Relaxed point defects in Nb5Ge (Cmmm)

Each is one defect in a periodic cell, named by the atoms that it adds and removes. Nearby atoms may have rearranged, and its site needn't be the most stable one. Unless it was free, the lattice is the bulk crystal's, which may come from another functional.

One interstitial O atom (Ge9Nb45O), relaxed in r2SCAN with the lattice free:
55
Lattice="6.6287 -6.8239 0 6.6287 6.8239 0 0 0 10.5235" pbc="T T T"
Nb 0.043 0.025 0.007
Nb 4.367 0.025 0.007
Nb 6.688 -4.602 1.749
O 8.834 -4.156 1.749
Nb 4.418 -2.208 1.749
Nb 8.834 -2.12 1.749
Ge 2.205 -0.196 1.749
Ge 6.617 0.019 1.749
Ge 11.051 0.019 1.749
Nb 4.351 2.222 1.749
Nb 8.834 2.164 1.749
Nb 6.621 4.616 1.749
Nb 6.604 -2.228 3.522
Nb 11.064 -2.228 3.522
Nb 0.043 0.025 3.49
Nb 4.367 0.025 3.49
Nb 8.834 0.023 3.527
Nb 6.623 2.266 3.504
Nb 11.045 2.266 3.504
Nb 8.834 4.505 3.531
Nb 2.205 2.209 3.739
Nb 4.413 -2.168 5.247
Ge 6.611 0.02 5.246
Ge 11.057 0.02 5.246
Nb 8.834 2.181 5.248
Nb 6.626 4.656 5.247
Nb 6.587 -4.636 5.286
Nb 8.834 -2.172 5.269
Ge 2.205 -0.066 5.295
Nb 4.453 2.188 5.286
Nb 8.834 -4.534 7.01
Nb 2.205 -2.261 7.01
Nb 6.614 -2.249 7.01
Nb 11.054 -2.249 7.01
Nb 4.43 0 7.01
Nb 8.834 0.005 7.01
Nb 13.238 0 7.01
Nb 6.628 2.275 7.01
Nb 11.04 2.275 7.01
Nb 6.587 -4.636 8.735
Ge 2.205 -0.066 8.726
Nb 4.453 2.188 8.735
Nb 4.413 -2.168 8.773
Nb 8.834 -2.172 8.752
Ge 6.611 0.02 8.775
Ge 11.057 0.02 8.775
Nb 8.834 2.181 8.773
Nb 6.626 4.656 8.773
Nb 2.205 2.209 10.282
Nb 6.604 -2.228 10.498
Nb 11.064 -2.228 10.498
Nb 8.834 0.023 10.494
Nb 6.623 2.266 10.517
Nb 11.045 2.266 10.517
Nb 8.834 4.505 10.49

One interstitial B atom (BGe12Nb60), relaxed in r2SCAN with the lattice free:
73
Lattice="-6.6444 6.8201 -7.0016 -6.6444 -6.8201 -7.0017 -26.5776 0 -14.0033" pbc="T T T"
Ge -37.642 0.02 -26.23
Nb -35.436 -0.054 -24.414
Ge -33.196 -0.032 -22.731
Nb -33.203 -2.291 -21.009
Nb -28.792 -2.246 -21.009
Nb -30.986 -0.014 -21.009
Nb -33.194 2.253 -21.009
Ge -28.792 0.007 -19.25
Ge -24.387 -0.032 -19.288
Nb -30.978 2.185 -19.272
Nb -26.605 2.185 -19.272
Nb -28.792 4.671 -19.255
Nb -31.002 -2.195 -19.239
Nb -26.581 -2.195 -19.239
Nb -28.792 -4.639 -18.913
Nb -22.147 -0.054 -17.605
Nb -24.428 2.259 -17.604
Nb -24.363 -2.267 -17.512
Nb -26.583 -0.017 -17.523
Nb -28.792 2.265 -17.503
Nb -26.576 4.553 -17.505
Nb -26.511 -4.561 -17.413
Nb -28.792 -2.226 -17.447
Nb -22.147 2.182 -16.104
Nb -22.147 -2.149 -15.762
Ge -24.353 0.02 -15.788
Ge -19.942 0.02 -15.788
Nb -26.584 2.167 -15.774
Nb -24.358 4.625 -15.778
Nb -24.333 -4.636 -15.745
Nb -26.556 -2.173 -15.737
Nb -22.147 -4.54 -14.008
Nb -15.503 -2.26 -14.008
Nb -24.342 -2.243 -14.008
Nb -19.953 -2.243 -14.008
Nb -26.56 -0.003 -14.008
Nb -17.735 -0.003 -14.008
Nb -22.147 0.088 -14.008
Nb -15.503 2.242 -14.008
Nb -24.382 2.256 -14.008
Nb -19.912 2.256 -14.008
B -22.147 2.373 -14.008
Nb -17.736 4.529 -14.008
Nb -19.953 6.806 -14.008
Nb -15.503 -4.649 -12.308
Nb -17.739 -2.173 -12.278
Nb -13.267 -2.173 -12.278
Ge -15.503 0.008 -12.279
Nb -15.503 4.611 -12.276
Ge -19.942 0.02 -12.227
Nb -17.711 2.167 -12.241
Nb -13.295 2.167 -12.241
Nb -13.222 -4.561 -10.602
Nb -15.503 -2.226 -10.569
Nb -11.074 -2.267 -10.504
Nb -17.712 -0.017 -10.493
Nb -13.294 -0.017 -10.493
Nb -15.503 2.265 -10.512
Nb -13.287 4.553 -10.51
Nb -11.139 2.259 -10.411
Nb -11.066 -4.653 -8.773
Nb -13.292 -2.195 -8.776
Ge -15.503 0.006 -8.765
Nb -8.858 -2.209 -8.738
Ge -11.098 -0.032 -8.728
Nb -13.317 2.185 -8.743
Nb -8.858 2.171 -8.706
Nb -11.094 4.647 -8.736
Nb -8.858 -0.028 -7.006
Nb -11.1 2.253 -7.006
Ge -6.618 -0.032 -5.284
Nb -4.423 -0.017 -3.519
Ge -2.214 0.008 -1.733

One interstitial C atom (CGe12Nb60), relaxed in r2SCAN with the lattice free:
73
Lattice="-6.6496 6.8176 -6.9866 -6.6496 -6.8176 -6.9866 -26.5983 0 -13.9732" pbc="T T T"
Ge -37.668 0.034 -26.221
Nb -35.462 0.019 -24.465
Ge -33.256 0.001 -22.687
Nb -31.026 -4.525 -20.96
Nb -28.809 -2.256 -20.96
Nb -31.028 0.008 -20.96
Nb -28.799 2.252 -20.96
Nb -28.823 -4.622 -19.195
Nb -31.044 -2.163 -19.203
Ge -28.82 -0.007 -19.19
Ge -24.392 -0.007 -19.19
Nb -31.016 2.18 -19.231
Nb -26.606 2.158 -19.214
Nb -28.796 4.643 -19.227
Nb -26.606 -2.196 -18.91
Nb -22.163 0.019 -17.456
Nb -28.818 2.274 -17.465
Nb -24.394 2.274 -17.465
Nb -26.606 4.562 -17.463
Nb -26.606 -4.589 -17.416
Nb -28.886 -2.251 -17.389
Nb -24.327 -2.251 -17.389
Nb -26.606 0.048 -17.393
Nb -24.367 -4.637 -15.703
Nb -26.606 -2.165 -15.68
Nb -22.146 -2.174 -15.707
Ge -24.369 0.034 -15.699
Ge -19.957 0.017 -15.713
Nb -26.606 2.206 -15.706
Nb -22.173 2.195 -15.739
Nb -24.394 4.654 -15.731
Nb -17.764 -4.565 -13.974
Nb -19.957 -2.268 -13.974
Nb -24.364 -2.247 -13.974
Nb -15.55 -2.247 -13.974
Nb -22.161 0.023 -13.974
Nb -17.753 0.023 -13.974
Nb -19.957 2.312 -13.974
C -19.957 4.476 -13.974
Nb -17.755 4.562 -13.974
Nb -19.957 6.723 -13.974
Nb -13.307 -2.165 -12.267
Nb -15.547 -4.637 -12.244
Nb -17.767 -2.174 -12.24
Ge -19.957 0.017 -12.235
Ge -15.544 0.034 -12.248
Nb -17.74 2.195 -12.208
Nb -13.307 2.206 -12.242
Nb -15.519 4.654 -12.217
Nb -15.586 -2.251 -10.558
Nb -11.028 -2.251 -10.558
Nb -13.307 0.048 -10.554
Nb -13.307 -4.589 -10.531
Nb -17.751 0.019 -10.491
Nb -15.519 2.274 -10.482
Nb -11.095 2.274 -10.482
Nb -13.307 4.562 -10.485
Nb -13.307 -2.196 -9.037
Nb -11.09 -4.622 -8.753
Ge -15.521 -0.007 -8.757
Ge -11.093 -0.007 -8.757
Nb -8.87 -2.163 -8.744
Nb -13.307 2.158 -8.733
Nb -8.897 2.18 -8.717
Nb -11.117 4.643 -8.72
Nb -6.658 -6.791 -6.987
Nb -8.888 -4.525 -6.987
Nb -6.658 -2.236 -6.987
Nb -8.885 0.008 -6.987
Nb -6.658 2.268 -6.987
Ge -6.658 0.001 -5.261
Nb -4.452 0.019 -3.483
Ge -2.245 0.034 -1.726

One interstitial S atom (Ge12Nb60S), relaxed in r2SCAN with the lattice free:
73
Lattice="6.9033 -7.0353 6.9121 6.5617 6.7012 6.9121 0.6832 -27.4729 13.8242" pbc="T T T"
Nb 2.321 -2.3 3.444
Nb 2.292 -4.697 5.186
Nb 4.591 -2.325 5.162
Nb 4.337 2.111 5.188
Nb 2.465 -11.541 6.941
Nb 2.413 -6.93 6.9
Nb 4.569 -4.678 6.92
Nb 4.476 -0.121 6.89
Ge 2.599 -13.845 8.65
Nb 4.727 -11.659 8.616
Nb 7.002 -9.236 8.616
Ge 4.687 -6.996 8.589
Nb 6.8 -4.845 8.623
Ge 6.7 -0.163 8.589
Nb 2.722 -16.129 10.356
Nb 4.855 -13.851 10.356
Nb 6.962 -11.631 10.356
Nb 4.767 -9.264 10.356
Nb 6.874 -7.044 10.356
Nb 9.006 -4.767 10.356
Nb 6.777 -2.415 10.356
Nb 8.851 -0.153 10.356
Nb 2.748 -18.495 12.113
Nb 4.928 -16.05 12.089
Ge 7.041 -13.9 12.123
Nb 4.727 -11.659 12.096
Nb 7.002 -9.236 12.096
Ge 9.13 -7.05 12.062
Nb 6.8 -4.845 12.089
Nb 8.98 -2.4 12.113
Ge 11.171 -0.097 12.14
Nb 5.078 -22.973 13.837
Nb 2.754 -20.667 13.812
Nb 4.91 -18.414 13.792
Nb 7.16 -16.218 13.792
Nb 6.992 -11.659 13.837
Nb 9.263 -9.355 13.771
Nb 6.911 -7.038 13.821
Nb 11.298 -2.535 13.787
Nb 5.021 -25.362 15.524
Nb 7.391 -23.006 15.524
Ge 4.951 -20.535 15.484
Nb 7.138 -18.571 15.55
Nb 9.437 -16.199 15.526
Ge 7.119 -14.097 15.484
Nb 9.31 -11.794 15.511
Nb 11.49 -9.349 15.535
Ge 2.91 -27.488 15.562
Nb 5.208 -27.598 17.268
Nb 7.636 -25.878 17.268
S 6.206 -24.184 17.268
Nb 4.775 -22.49 17.268
Nb 7.204 -20.771 17.268
Nb 9.408 -18.595 17.268
Nb 7.193 -16.228 17.268
Nb 9.439 -14.042 17.268
Nb 11.514 -11.78 17.268
Nb 7.391 -23.006 19.012
Ge 9.502 -20.88 18.974
Nb 7.138 -18.571 18.986
Nb 9.437 -16.199 19.01
Ge 11.591 -14.031 19.035
Ge 7.461 -27.834 19.052
Nb 7.501 -29.954 20.744
Nb 7.333 -25.396 20.699
Nb 11.721 -20.892 20.733
Nb 7.253 -20.775 20.715
Nb 9.369 -18.576 20.683
Nb 9.605 -23.091 20.765
Nb 9.664 -29.873 22.423
Nb 9.537 -25.468 22.438
Nb 11.835 -23.097 22.462
Nb 11.78 -25.439 24.18

One interstitial Co atom (CoGe12Nb60), relaxed in r2SCAN with the lattice free:
73
Lattice="-6.6536 6.8618 -6.9769 -6.6536 -6.8618 -6.9769 -26.6145 0 -13.9537" pbc="T T T"
Ge -37.711 0.022 -26.168
Nb -35.48 0.017 -24.437
Ge -33.223 -0.003 -22.627
Nb -33.284 -2.304 -20.96
Nb -33.24 2.264 -20.912
Nb -30.932 -0.045 -20.847
Nb -26.721 -0.045 -20.847
Nb -28.826 -4.655 -19.191
Nb -31.111 -2.318 -19.191
Nb -26.541 -2.318 -19.191
Co -28.826 -1.433 -19.191
Ge -24.439 -0.043 -19.191
Ge -28.826 0.726 -19.191
Nb -31.059 2.267 -19.191
Nb -26.594 2.267 -19.191
Nb -28.826 4.743 -19.191
Nb -26.721 -0.045 -17.534
Nb -22.173 -0.013 -17.482
Nb -24.412 2.264 -17.47
Nb -26.573 -4.614 -17.411
Nb -24.368 -2.304 -17.422
Nb -26.597 4.624 -17.44
Nb -28.826 2.458 -17.303
Nb -28.826 -2.505 -17.152
Ge -24.429 -0.003 -15.754
Ge -19.916 -0.003 -15.754
Nb -22.173 2.127 -15.779
Nb -24.431 4.641 -15.756
Nb -24.383 -4.692 -15.693
Nb -22.173 -2.157 -15.735
Nb -26.616 2.17 -15.712
Nb -26.568 -2.221 -15.649
Nb -22.173 4.357 -14.252
Nb -22.173 -4.403 -14.101
Nb -24.402 -2.238 -13.965
Nb -19.944 -2.238 -13.965
Nb -24.426 2.248 -13.994
Nb -19.92 2.248 -13.994
Nb -17.759 -4.598 -13.935
Nb -15.519 -2.298 -13.913
Nb -22.173 0.017 -13.945
Nb -17.718 -0.015 -13.947
Nb -13.32 -0.015 -13.947
Nb -15.519 2.256 -13.947
Nb -15.519 -4.674 -12.214
Nb -17.74 -2.2 -12.214
Nb -13.298 -2.2 -12.214
Ge -19.942 0.022 -12.214
Ge -15.519 -0.006 -12.214
Nb -17.73 2.161 -12.214
Nb -13.308 2.161 -12.214
Nb -15.519 4.633 -12.214
Nb -13.279 -4.598 -10.493
Nb -15.519 -2.298 -10.515
Nb -11.094 -2.238 -10.463
Nb -17.718 -0.015 -10.481
Nb -13.32 -0.015 -10.481
Nb -15.519 2.256 -10.481
Nb -11.118 2.248 -10.434
Nb -13.323 4.557 -10.445
Nb -13.26 -2.221 -8.779
Nb -11.076 -4.692 -8.735
Nb -8.865 -2.157 -8.693
Ge -15.519 0.001 -8.727
Ge -11.122 -0.003 -8.674
Nb -13.309 2.17 -8.716
Nb -11.124 4.641 -8.672
Nb -8.865 2.127 -8.648
Nb -11.061 -2.304 -7.006
Nb -8.865 -0.013 -6.946
Ge -6.599 -0.043 -5.237
Nb -4.317 -0.045 -3.581
Ge -2.212 0.001 -1.747
